Relaxed structures: I4/mmm PbF4(001) on P42/mnm MgF2(100)

3 cells of PbF4(001) on 4 of MgF2(100), with [110] along [001]; the film is strained by +1.0% and +0.0% in the plane and +0.1% along its normal. The learned potential PET-MAD placed the film on the substrate, for up to three pairs of terminations. DFT then relaxed up to 6 Å on each side of the interface, with the rest of the substrate held and the rest of the film rigid, and the same atoms of each slab alone.

The interface (124 F, 32 Mg and 15 Pb atoms), relaxed in r2SCAN+rVV10:
171
Lattice="-6.0533 0 0 -3.0267 -9.1727 0 0 0 51.2" pbc="T T F"
F -6.054 -7.535 6.571
F -3.028 -7.535 6.571
F -6.054 -2.948 6.571
F -3.028 -2.948 6.571
Mg -7.567 -6.936 7.553
Mg -4.541 -6.936 7.553
Mg -4.541 -2.35 7.553
Mg -1.514 -2.35 7.553
F -6.054 -5.865 8.4
F -3.027 -5.865 8.4
F -6.054 -1.279 8.4
F -3.027 -1.279 8.4
F -7.567 -8.22 9.013
F -4.541 -8.22 9.013
F -4.541 -3.634 9.013
F -1.514 -3.634 9.013
Mg -6.054 -9.17 9.891
Mg -3.027 -9.17 9.891
Mg -6.054 -4.583 9.891
Mg -3.027 -4.583 9.891
F -7.567 -5.513 10.779
F -4.54 -5.513 10.779
F -4.54 -0.927 10.779
F -1.514 -0.927 10.779
F -6.053 -7.798 11.3
F -3.027 -7.798 11.3
F -6.053 -3.212 11.3
F -3.027 -3.212 11.3
Mg -7.567 -6.88 12.2
Mg -4.54 -6.88 12.2
Mg -4.54 -2.293 12.2
Mg -1.513 -2.293 12.2
F -6.053 -5.975 13.105
F -3.027 -5.975 13.105
F -6.053 -1.388 13.105
F -3.027 -1.388 13.105
F -7.567 -8.268 13.589
F -4.54 -8.268 13.589
F -4.54 -3.682 13.589
F -1.513 -3.682 13.589
Mg -6.053 -4.586 14.494
Mg -3.027 -4.586 14.494
Mg -3.027 0 14.494
Mg 0 0 14.494
F -7.567 -5.491 15.398
F -4.54 -5.491 15.398
F -4.54 -0.905 15.398
F -1.513 -0.905 15.398
F -6.053 -7.784 15.882
F -3.027 -7.784 15.882
F -6.053 -3.198 15.882
F -3.027 -3.198 15.882
Mg -7.567 -6.88 16.787
Mg -4.54 -6.88 16.787
Mg -4.54 -2.293 16.787
Mg -1.513 -2.293 16.787
F -6.053 -5.975 17.692
F -3.027 -5.975 17.692
F -6.053 -1.388 17.692
F -3.027 -1.388 17.692
F -7.567 -8.268 18.175
F -4.54 -8.268 18.175
F -4.54 -3.682 18.175
F -1.513 -3.682 18.175
Mg -6.053 -4.586 19.08
Mg -3.027 -4.586 19.08
Mg -3.027 0 19.08
Mg 0 0 19.08
F -7.573 -5.494 20.001
F -4.534 -5.498 19.973
F -4.537 -0.918 19.998
F -1.514 -0.899 20.008
F -6.067 -7.784 20.455
F -3.004 -7.795 20.479
F -6.05 -3.213 20.514
F -3.027 -3.203 20.51
Mg -4.535 -6.899 21.336
Mg -7.568 -6.889 21.406
Mg -4.529 -2.299 21.421
Mg -1.519 -2.262 21.422
F -6.022 -5.976 22.226
F -3.068 -5.972 22.312
F -6.022 -1.378 22.308
F -3.046 -1.382 22.372
F -4.528 -8.251 22.727
F -7.504 -8.268 22.824
F -1.523 -3.652 22.795
F -4.57 -3.669 22.901
Mg -3.024 -9.123 23.642
Mg -6.129 -4.668 23.601
Mg -5.983 -9.144 23.81
Mg -3.031 -4.633 23.768
F -7.561 -5.521 24.5
F -1.423 -0.791 24.607
F -4.716 -5.265 24.833
F -4.567 -0.789 24.838
F -5.72 -7.55 25.047
F -2.723 -3.203 25.124
F -2.816 -7.943 25.228
Pb -5.36 -6.364 26.718
F -6.695 -4.601 26.735
F -0.67 -1.859 26.844
Pb -5.413 -0.098 26.808
F -3.614 -4.949 27.055
Pb -2.326 -3.238 27.123
F -3.775 -1.696 27.096
F -6.971 -7.794 27.211
F -4.088 -7.964 27.326
F -5.469 -6.098 28.686
F -5.418 -0.347 28.78
F -2.31 -6.351 28.929
F -5.204 -3.306 28.918
F -2.31 -0.399 28.929
F -2.12 -3.347 29.075
F -6.795 -7.939 30.888
F -3.762 -7.94 30.887
Pb -2.251 -6.406 30.888
F -6.788 -4.882 30.887
F -3.768 -4.882 30.888
Pb -5.278 -3.349 30.888
F -3.762 -1.825 30.887
F -0.742 -1.824 30.888
Pb -2.251 -0.291 30.888
F -5.279 -6.41 32.756
F -2.252 -3.352 32.756
F -5.279 -0.294 32.756
F -2.252 -6.409 32.867
F -5.279 -3.352 32.867
F -2.252 -0.294 32.867
F -6.788 -7.94 34.735
F -3.768 -7.939 34.736
Pb -5.278 -6.406 34.735
F -6.795 -4.882 34.736
F -3.762 -4.882 34.735
Pb -2.251 -3.349 34.735
F -3.768 -1.824 34.736
F -0.735 -1.825 34.735
Pb -5.278 -0.291 34.735
F -2.252 -6.41 36.604
F -5.279 -3.352 36.604
F -2.252 -0.294 36.604
F -5.279 -6.409 36.715
F -2.252 -3.352 36.715
F -5.279 -0.294 36.715
F -6.795 -7.939 38.584
F -3.762 -7.94 38.583
Pb -2.251 -6.406 38.583
F -6.788 -4.882 38.583
F -3.768 -4.882 38.584
Pb -5.278 -3.349 38.583
F -3.762 -1.825 38.583
F -0.742 -1.824 38.584
Pb -2.251 -0.291 38.583
F -5.265 -6.407 40.614
F -2.248 -6.407 40.554
F -5.275 -3.35 40.554
F -2.238 -3.35 40.614
F -5.265 -0.292 40.614
F -2.248 -0.292 40.554
F -6.779 -7.947 42.622
F -3.761 -7.946 42.618
Pb -5.269 -6.414 42.583
F -6.788 -4.889 42.618
F -3.752 -4.889 42.622
Pb -2.242 -3.356 42.583
F -3.761 -1.831 42.618
F -0.726 -1.832 42.622
Pb -5.269 -0.299 42.583
F -5.275 -6.415 44.538
F -2.248 -3.357 44.538
F -5.275 -0.3 44.538

The strained slab of I4/mmm PbF4(001) alone (60 F and 15 Pb atoms), relaxed in r2SCAN+rVV10:
75
Lattice="-6.0533 0 0 -3.0267 -9.1727 0 0 0 33.6" pbc="T T F"
F -5.285 -6.409 7.053
F -2.254 -3.355 7.054
F -5.283 -0.296 7.054
F -6.793 -7.94 8.974
F -3.767 -7.939 8.974
Pb -5.281 -6.411 9.008
F -6.795 -4.883 8.972
F -3.766 -4.884 8.973
Pb -2.254 -3.354 9.008
F -3.768 -1.825 8.975
F -0.739 -1.826 8.975
Pb -5.281 -0.296 9.009
F -5.28 -6.407 10.978
F -2.258 -6.406 10.982
F -5.281 -3.347 10.982
F -2.254 -3.348 10.978
F -5.28 -0.295 10.978
F -2.255 -0.289 10.982
F -6.801 -7.935 12.954
F -3.768 -7.936 12.953
Pb -2.258 -6.402 12.954
F -6.795 -4.878 12.953
F -3.775 -4.878 12.954
Pb -5.284 -3.345 12.954
F -3.768 -1.821 12.953
F -0.748 -1.82 12.954
Pb -2.258 -0.287 12.954
F -5.285 -6.406 14.822
F -2.259 -3.348 14.822
F -5.285 -0.29 14.822
F -2.259 -6.405 14.933
F -5.285 -3.348 14.933
F -2.259 -0.29 14.933
F -6.795 -7.936 16.801
F -3.775 -7.935 16.802
Pb -5.284 -6.402 16.801
F -6.801 -4.878 16.802
F -3.768 -4.878 16.801
Pb -2.258 -3.345 16.801
F -3.775 -1.82 16.802
F -0.742 -1.821 16.801
Pb -5.284 -0.287 16.801
F -2.259 -6.406 18.67
F -5.285 -3.348 18.67
F -2.259 -0.29 18.67
F -5.285 -6.405 18.781
F -2.259 -3.348 18.781
F -5.285 -0.29 18.781
F -3.768 -7.936 20.649
Pb -2.258 -6.402 20.649
F -6.795 -4.878 20.649
Pb -5.284 -3.345 20.649
F -3.768 -1.821 20.649
Pb -2.258 -0.287 20.649
F -6.801 -7.935 20.65
F -3.775 -4.878 20.65
F -0.748 -1.82 20.65
F -2.255 -6.404 22.62
F -5.282 -3.346 22.62
F -2.255 -0.288 22.62
F -5.271 -6.403 22.68
F -2.245 -3.346 22.68
F -5.271 -0.288 22.68
Pb -5.275 -6.41 24.649
Pb -2.249 -3.352 24.649
Pb -5.275 -0.295 24.649
F -6.786 -7.943 24.688
F -3.767 -7.942 24.684
F -6.794 -4.885 24.684
F -3.759 -4.885 24.688
F -3.767 -1.827 24.684
F -0.732 -1.828 24.688
F -5.281 -6.411 26.604
F -2.255 -3.353 26.604
F -5.281 -0.296 26.604
